Relaxed surfaces of HfCaW2N6 (C2/c)

Miller indices refer to the conventional cell with roughly a = 10.6 Å, b = 9.3 Å, c = 6.0 Å, beta = 108.5°. A slab's termination, or an adsorbate's site, needn't be the most stable one. Unless it was free, the lattice is the bulk crystal's, which may come from another functional.

A (110) slab (4 Ca, 4 Hf, 24 N and 8 W atoms), relaxed in r2SCAN:
40
Lattice="5.9914 0 0 1.713 6.8826 0 0 0 28.6355" pbc="T T F"
N 0.602 0.781 7.53
N 6.855 3.932 7.894
Hf 7.426 5.926 8.26
W 0.841 2.229 8.599
N 5.677 6.453 9.021
N 2.392 2.088 9.698
Ca 4.704 4.478 9.774
N 5.42 2.21 9.877
N 2.508 5.751 10.007
W 3.902 1.085 10.066
W 2.166 5.268 11.715
N 3.686 0.596 11.792
N 6.561 4.257 11.784
N 3.598 4.105 12.005
Ca 1.497 1.871 12.115
N 2.131 6.692 12.914
W 5.167 4.128 13.047
Hf 4.489 0.556 13.716
N 5.365 2.503 13.768
N 5.17 5.528 14.28
N 2.534 1.354 14.356
N 2.34 4.38 14.868
Hf 3.216 6.327 14.919
W 2.537 2.754 15.588
N 5.573 0.19 15.721
Ca 6.207 5.012 16.52
N 4.106 2.778 16.631
N 4.018 6.286 16.843
W 5.539 1.615 16.92
N 1.143 2.626 16.851
N 5.196 1.131 18.629
W 3.802 5.798 18.57
N 2.284 4.673 18.759
Ca 3.001 2.404 18.861
N 5.313 4.795 18.938
N 2.028 0.43 19.615
W 6.863 4.654 20.036
Hf 0.278 0.956 20.376
N 0.849 2.95 20.741
N 7.102 6.102 21.106

A (22-1) slab (8 Ca, 8 Hf, 48 N and 16 W atoms), relaxed in r2SCAN with the first 34 atoms held:
80
Lattice="7.0926 0 0 -1.9934 12.201 0 0 0 27.7927" pbc="T T F"
N 1.374 5.849 11.589
W 1.818 4.039 11.755
Ca 0.245 10.215 11.791
N 2.277 0.72 11.869
N 5.152 1.75 11.885
Hf 0.17 0.98 12.004
W -0.061 6.925 12.17
W 3.713 10.082 12.351
Hf 5.476 3.827 12.517
N 0.494 3.057 12.637
N 3.369 4.087 12.653
Ca 3.407 6.793 12.731
W 3.828 0.767 12.767
N 2.278 11.159 12.932
N 5.692 5.949 13.035
N 0.696 8.233 13.273
N 4.327 9.13 13.741
N 6.964 0.483 14.052
N 3.503 1.38 14.52
N 5.6 3.664 14.757
N -0.073 10.656 14.86
W 0.371 8.846 15.026
Ca 0.792 2.821 15.061
N 0.83 5.526 15.14
N 3.705 6.556 15.156
Hf 5.815 5.786 15.275
W -1.508 11.732 15.441
W 4.26 2.688 15.622
Hf 4.029 8.634 15.788
N -0.953 7.863 15.908
N 1.922 8.894 15.924
W 2.381 5.574 16.038
Ca 1.96 11.599 16.002
N 2.825 3.764 16.203
N 1.005 2.889 7.585
N 4.51 4.191 7.948
N 2.966 0.687 8.225
N 1.627 9.052 8.247
Ca 1.638 5.057 8.334
N -0.474 6.386 8.337
N 4.736 9.236 8.563
W 1.355 11.106 8.703
Hf -0.398 8.327 8.823
W 1.573 1.91 8.879
W 5.07 5.456 9.01
N 3.441 6.662 9.133
W 3.193 8.462 9.232
Ca 4.933 2.337 9.39
N -0.163 10.605 9.551
Hf 4.888 11.204 9.566
N 0.039 1.023 9.666
N 2.772 11.232 9.779
N 2.18 3.308 10.043
N 5.534 4.469 10.516
N -0.609 7.989 10.809
N 3.104 8.762 11.143
N 5.104 11.071 11.59
N 4.194 10.743 16.203
N 1.095 0.851 16.65
N 4.808 1.624 16.984
N 5.758 5.144 17.277
N 2.018 6.305 17.75
N -0.567 10.582 18.014
N 4.16 8.59 18.127
Hf 4.41 10.61 18.227
N 2.368 11.21 18.242
Ca -0.734 7.276 18.402
W 1.006 1.151 18.561
N 0.757 2.951 18.66
W 6.222 4.157 18.783
W 2.626 7.703 18.914
Hf 4.596 1.287 18.97
W 0.85 10.708 19.09
N 6.555 0.377 19.229
N 2.572 0.561 19.546
N 4.673 3.227 19.456
Ca 2.56 4.556 19.458
N 1.233 8.927 19.568
N -0.312 5.423 19.845
N 3.194 6.724 20.208

A (010) slab (6 Ca, 6 Hf, 36 N and 12 W atoms), relaxed in r2SCAN:
60
Lattice="5.9914 0 0 -2.5654 10.0821 0 0 0 29.4166" pbc="T T F"
N 2.067 3.563 7.653
N -1.637 6.52 7.653
Ca 0.215 5.041 8.352
N 2.724 1.003 9.17
W 2.62 2.914 9.152
W 3.802 7.168 9.152
N -2.294 9.079 9.17
Hf 4.494 0 9.589
N 4.361 3.632 9.686
N 2.061 6.45 9.686
N 1.288 3.617 10.324
N -0.857 6.465 10.324
Hf 1.498 0 10.726
N 5.558 1.081 10.932
W -0.362 2.985 10.9
W 0.792 7.097 10.9
N 0.863 9.001 10.932
Ca 3.211 5.041 11.849
N 2.295 1.359 12.216
N -1.865 8.723 12.216
N -0.708 3.711 12.5
N 1.138 6.371 12.5
Ca 4.494 0 12.966
W 2.109 2.107 13.827
N 2.133 3.98 13.829
N 4.289 6.102 13.829
W -1.679 7.975 13.827
Hf 0.215 5.041 13.911
N 0.544 1.398 14.606
N -0.113 8.684 14.606
N 3.539 1.398 14.811
N 2.882 8.684 14.811
Hf 3.211 5.041 15.506
W 5.105 2.107 15.589
N -0.863 3.98 15.587
N 1.293 6.102 15.587
W 1.316 7.975 15.589
Ca 1.498 0 16.45
N 2.288 3.711 16.916
N 4.134 6.371 16.916
N 5.291 1.359 17.201
N 1.131 8.723 17.201
Ca 0.215 5.041 17.567
N 2.563 1.081 18.484
W 2.634 2.985 18.516
W 3.788 7.097 18.516
N -2.132 9.001 18.484
Hf 4.494 0 18.691
N 4.283 3.617 19.092
N 2.138 6.465 19.092
N 1.365 3.632 19.73
N -0.935 6.45 19.73
Hf 1.498 0 19.828
N 5.72 1.003 20.247
N 0.702 9.079 20.247
W -0.376 2.914 20.264
W 0.806 7.168 20.264
Ca 3.211 5.041 21.065
N 5.062 3.563 21.763
N 1.359 6.52 21.763

A (100) slab (6 Ca, 6 Hf, 36 N and 12 W atoms), relaxed in r2SCAN with the first 26 atoms held:
60
Lattice="5.9914 0 0 0 9.372 0 0 0 29.7643" pbc="T T F"
N 2.56 0.886 12.172
N 5.556 8.486 12.172
N 5.285 2.174 12.559
N 0.608 4.72 12.551
N 3.604 4.652 12.551
N 2.289 7.198 12.559
W 5.131 3.812 13.27
W 2.136 5.56 13.27
W 2.573 0.874 14.042
W 5.569 8.498 14.042
N 4.1 0.034 14.761
N 2.419 2.512 14.754
N 5.415 6.86 14.754
N 1.105 9.338 14.761
N 5.144 3.8 15.14
N 2.149 5.572 15.14
Ca 0.215 1.845 16.177
Hf 3.211 3.882 16.177
Hf 0.215 5.49 16.177
Ca 3.211 7.527 16.177
N 1.277 3.8 17.213
N 4.273 5.572 17.213
N 2.321 0.034 17.592
N 4.002 2.512 17.6
N 1.007 6.86 17.6
N 5.317 9.338 17.592
N 1.699 0.526 7.428
N 4.695 8.846 7.428
N 5.057 2.382 7.639
N 2.061 6.99 7.639
W 5.914 0.764 8.014
W 2.918 8.608 8.014
W 4.141 3.616 8.75
W 1.145 5.756 8.75
N 2.318 4.296 8.881
N 5.313 5.076 8.881
N 0.189 0.595 9.855
N 3.185 8.777 9.855
N 4.033 2.671 10.245
N 1.038 6.701 10.245
Ca 1.722 2.965 11.042
Ca 4.718 6.407 11.042
Hf 4.479 0.81 11.149
Hf 1.483 8.562 11.149
W 3.834 0.88 18.294
W 0.839 8.492 18.294
W 1.442 3.826 19.097
W 4.438 5.546 19.097
N 1.191 2.212 19.797
N 4.186 7.16 19.797
N 3.024 4.575 19.893
N 0.029 4.797 19.893
N 3.769 0.992 20.146
N 0.774 8.38 20.146
Ca 5.111 2.717 20.979
Ca 2.116 6.655 20.979
Hf 1.686 0.521 21.224
Hf 4.681 8.851 21.224
N 5.915 0.867 22.092
N 2.919 8.505 22.092
